Relaxed point defects in Ga2AsP (P-4m2)

Each is one defect in a periodic cell, named by the atoms that it adds and removes. Nearby atoms may have rearranged, and its site needn't be the most stable one. Unless it was free, the lattice is the bulk crystal's, which may come from another functional.

One interstitial Be atom (As24BeGa48P24, charge +2), relaxed in r2SCAN:
97
Lattice="0 7.8574 -11.118 7.8574 11.7861 0 7.8574 -11.7861 0" pbc="T T T"
As 0.02 7.858 -11.097
As 3.904 7.857 -11.097
As 7.86 7.855 -11.104
As 11.779 7.856 -11.105
As 7.862 11.782 -11.115
Ga 7.777 -1.904 -9.685
Ga 3.93 1.952 -9.681
Ga 7.846 1.973 -9.679
Ga 11.785 1.974 -9.68
Ga 4.002 5.829 -9.686
Ga 7.87 5.884 -9.681
Ga 11.767 5.883 -9.683
Ga 7.867 9.826 -9.682
Ga 11.769 9.827 -9.683
Ga 4 9.883 -9.685
Ga 7.845 13.74 -9.679
Ga 7.779 17.618 -9.685
Be 1.967 7.854 -9.643
P 9.817 -2.024 -8.37
P 1.963 5.952 -8.367
P 9.818 13.756 -8.351
P 5.865 -1.965 -8.322
P 5.89 1.962 -8.34
P 9.817 1.958 -8.349
P 5.917 5.894 -8.322
P 9.82 5.887 -8.331
P 13.721 5.893 -8.323
P 5.915 9.821 -8.322
P 9.82 9.825 -8.335
P 5.887 13.749 -8.34
Ga 5.882 0.011 -6.997
Ga 9.817 0.046 -6.961
Ga 1.963 3.88 -6.958
Ga 5.907 3.917 -7
Ga 9.819 3.922 -6.994
Ga 13.733 3.918 -6.999
Ga 5.91 7.859 -6.992
Ga 9.819 7.858 -7.001
Ga 13.728 7.858 -6.993
Ga 5.899 11.797 -6.998
Ga 9.82 11.792 -7
Ga 9.818 -3.925 -6.873
As 3.923 0.002 -5.56
As 7.844 -0.011 -5.559
As 11.793 -0.013 -5.561
As 3.943 3.938 -5.564
As 7.859 3.925 -5.553
As 11.78 3.924 -5.553
As 15.698 3.941 -5.563
As 7.865 7.856 -5.552
As 11.774 7.856 -5.553
As 7.859 11.788 -5.561
As 7.817 -3.926 -5.533
As 3.963 7.86 -5.533
Ga 7.854 -5.898 -4.109
Ga 3.927 -1.96 -4.131
Ga 7.854 -1.956 -4.104
Ga 11.779 -1.957 -4.105
Ga 3.924 1.963 -4.134
Ga 7.862 1.963 -4.123
Ga 11.774 1.96 -4.125
Ga 3.927 5.887 -4.11
Ga 7.856 5.891 -4.12
Ga 11.783 5.89 -4.121
Ga 7.847 9.826 -4.131
Ga 7.854 13.749 -4.135
P 5.889 -5.899 -2.779
P 9.82 -5.893 -2.778
P 5.88 -1.965 -2.77
P 9.818 -1.965 -2.772
P 1.961 1.984 -2.79
P 5.884 1.971 -2.785
P 9.819 1.962 -2.779
P 13.753 1.969 -2.785
P 5.893 5.888 -2.779
P 9.82 5.89 -2.782
P 5.897 9.82 -2.772
P 9.817 9.811 -2.794
Ga 1.962 0.003 -1.515
Ga 5.952 0.007 -1.474
Ga 13.688 0.005 -1.475
Ga 5.904 -3.936 -1.441
Ga 9.819 -3.93 -1.439
Ga 9.82 0.001 -1.446
Ga 1.96 3.936 -1.44
Ga 5.909 3.931 -1.44
Ga 9.818 3.929 -1.443
Ga 13.729 3.931 -1.44
Ga 5.879 7.85 -1.441
Ga 9.819 7.853 -1.449
As 7.849 -7.836 -0.015
As 3.928 -3.955 -0.017
As 7.859 -3.929 0
As 11.78 -3.929 -0.001
As 3.93 3.95 -0.015
As 11.776 3.924 0
As 7.855 7.834 -0.015

One interstitial Be atom (As24BeGa48P24), relaxed in r2SCAN:
97
Lattice="0 7.8574 -11.118 7.8574 11.7861 0 7.8574 -11.7861 0" pbc="T T T"
As 0.004 7.861 -11.112
As 7.852 7.85 -11.108
Ga 7.783 -1.907 -9.693
Ga 3.919 1.942 -9.678
Ga 7.854 1.988 -9.676
Ga 11.778 1.985 -9.678
Ga 3.995 5.843 -9.691
Ga 7.867 5.885 -9.68
Ga 11.776 5.9 -9.692
Be 1.954 7.856 -9.749
Ga 7.864 9.816 -9.681
Ga 11.773 9.815 -9.688
Ga 3.992 9.873 -9.687
Ga 7.854 13.72 -9.675
Ga 7.785 17.622 -9.703
P 9.816 -2.063 -8.413
P 1.961 5.991 -8.418
P 5.861 -1.965 -8.323
P 5.888 1.967 -8.34
P 9.815 1.982 -8.347
P 5.915 5.881 -8.324
P 9.828 5.893 -8.344
P 13.721 5.887 -8.331
P 5.914 9.83 -8.32
P 9.822 9.819 -8.34
P 5.885 13.749 -8.336
P 9.816 13.728 -8.344
Ga 5.894 0.01 -6.99
Ga 9.845 -0.004 -7.032
Ga 1.977 3.932 -7.035
Ga 5.892 3.919 -6.988
Ga 9.814 3.932 -7.016
Ga 13.743 3.925 -6.99
Ga 5.888 7.855 -6.993
Ga 9.831 7.856 -7.013
Ga 13.746 7.851 -7
Ga 5.886 11.796 -6.983
Ga 9.813 11.784 -7.008
Ga 1.976 7.857 -6.926
As 3.922 0.007 -5.564
As 7.87 0 -5.57
As 0.004 3.935 -5.576
As 3.928 3.931 -5.56
As 7.865 3.924 -5.567
As 11.771 3.927 -5.567
As 7.863 7.848 -5.572
As 11.782 7.85 -5.563
As 7.858 11.789 -5.561
As 7.84 -3.933 -5.548
As 11.786 -0.002 -5.54
As 3.944 7.854 -5.525
Ga 7.847 13.769 -4.152
Ga 7.853 -5.906 -4.124
Ga 3.929 -1.966 -4.145
Ga 7.852 -1.954 -4.13
Ga 11.788 -1.956 -4.109
Ga 3.93 1.975 -4.137
Ga 7.857 1.964 -4.133
Ga 11.776 1.968 -4.126
Ga 3.933 5.874 -4.112
Ga 7.851 5.888 -4.128
Ga 11.788 5.889 -4.127
Ga 7.841 9.814 -4.145
P 5.892 -5.892 -2.784
P 9.819 -5.893 -2.779
P 5.885 -1.97 -2.79
P 9.816 -1.957 -2.782
P 1.954 1.986 -2.813
P 5.889 1.968 -2.786
P 9.816 1.963 -2.785
P 13.749 1.993 -2.806
P 5.891 5.887 -2.782
P 9.819 5.887 -2.79
P 5.893 9.809 -2.787
P 9.812 9.804 -2.813
Ga 1.954 0.005 -1.528
Ga 5.92 0.002 -1.477
Ga 13.726 0.008 -1.5
Ga 13.74 3.938 -1.453
Ga 5.882 7.848 -1.454
Ga 5.897 -3.932 -1.45
Ga 9.818 -3.923 -1.447
Ga 9.818 0.005 -1.444
Ga 1.955 3.93 -1.444
Ga 5.901 3.931 -1.446
Ga 9.815 3.926 -1.445
Ga 9.818 7.853 -1.45
As 7.844 -7.823 -0.012
As 3.928 -3.958 -0.009
As 7.855 -3.925 -0.005
As 11.782 -3.921 -0.01
As 3.912 0.003 -0.001
As 11.79 -0.002 -0.007
As 7.854 3.913 0
As 11.782 3.919 -0.009
As 3.927 3.955 -0.009
As 7.85 7.815 -0.015

One interstitial Be atom (As24BeGa48P24, charge +1, atomic moments summing to 0.5 μB), relaxed in r2SCAN:
97
Lattice="0 7.8574 -11.118 7.8574 11.7861 0 7.8574 -11.7861 0" pbc="T T T"
As 0.007 7.86 -11.11
As 3.914 7.861 -11.115
As 7.857 7.852 -11.108
As 11.783 7.854 -11.115
Ga 7.781 -1.907 -9.688
Ga 3.922 1.944 -9.679
Ga 7.848 1.979 -9.675
Ga 11.781 1.979 -9.676
Ga 3.996 5.838 -9.69
Ga 7.865 5.884 -9.685
Ga 11.771 5.889 -9.69
Be 1.964 7.857 -9.684
Ga 7.866 9.82 -9.685
Ga 11.767 9.82 -9.689
Ga 3.993 9.878 -9.684
Ga 7.851 13.729 -9.677
Ga 7.782 17.623 -9.694
P 9.815 -2.033 -8.382
P 1.961 5.963 -8.388
P 5.86 -1.963 -8.325
P 5.885 1.966 -8.339
P 9.815 1.973 -8.348
P 5.914 5.887 -8.324
P 9.821 5.894 -8.341
P 13.721 5.888 -8.327
P 5.915 9.826 -8.322
P 9.819 9.818 -8.337
P 9.816 13.737 -8.347
P 5.888 13.751 -8.337
Ga 5.89 0.011 -6.993
Ga 9.828 0.026 -6.994
Ga 1.967 3.904 -7.001
Ga 5.893 3.919 -6.991
Ga 9.817 3.931 -7.007
Ga 13.743 3.921 -6.992
Ga 5.897 7.857 -6.993
Ga 9.822 7.856 -7.003
Ga 13.735 7.855 -6.998
Ga 5.89 11.798 -6.99
Ga 9.817 11.784 -7.002
Ga 9.823 -3.93 -6.9
As 3.924 0.005 -5.564
As 7.856 -0.002 -5.561
As 11.788 -0.003 -5.55
As 3.928 3.93 -5.562
As 7.86 3.926 -5.566
As 11.776 3.927 -5.565
As 7.86 7.85 -5.562
As 11.778 7.852 -5.557
As 7.857 11.79 -5.563
As 7.856 15.719 -5.568
As 7.827 -3.934 -5.542
As 3.951 7.853 -5.531
Ga 7.851 -5.907 -4.116
Ga 3.925 -1.962 -4.138
Ga 7.853 -1.956 -4.121
Ga 11.781 -1.956 -4.113
Ga 3.93 1.967 -4.135
Ga 7.86 1.968 -4.129
Ga 11.773 1.969 -4.127
Ga 3.93 5.877 -4.111
Ga 7.852 5.886 -4.125
Ga 11.785 5.887 -4.124
Ga 7.843 9.821 -4.14
Ga 7.847 13.757 -4.142
P 5.889 -5.893 -2.78
P 9.818 -5.894 -2.779
P 5.882 -1.969 -2.786
P 9.816 -1.96 -2.778
P 1.958 1.984 -2.806
P 5.889 1.971 -2.785
P 9.817 1.961 -2.782
P 13.747 1.98 -2.795
P 5.892 5.89 -2.779
P 9.819 5.888 -2.785
P 5.892 9.813 -2.786
P 9.813 9.809 -2.801
Ga 1.957 0.007 -1.522
Ga 5.94 0.004 -1.479
Ga 13.704 0.004 -1.489
Ga 5.897 -3.931 -1.445
Ga 9.817 -3.926 -1.444
Ga 9.819 0.003 -1.445
Ga 1.957 3.93 -1.444
Ga 5.901 3.932 -1.444
Ga 9.815 3.926 -1.444
Ga 13.736 3.934 -1.448
Ga 5.882 7.852 -1.447
Ga 9.818 7.853 -1.449
As 7.848 -7.832 -0.012
As 3.925 -3.955 -0.01
As 7.854 -3.93 -0.004
As 11.782 -3.928 -0.007
As 7.854 3.919 -0.002
As 11.78 3.921 -0.007
As 3.925 3.951 -0.01
As 7.853 7.827 -0.012
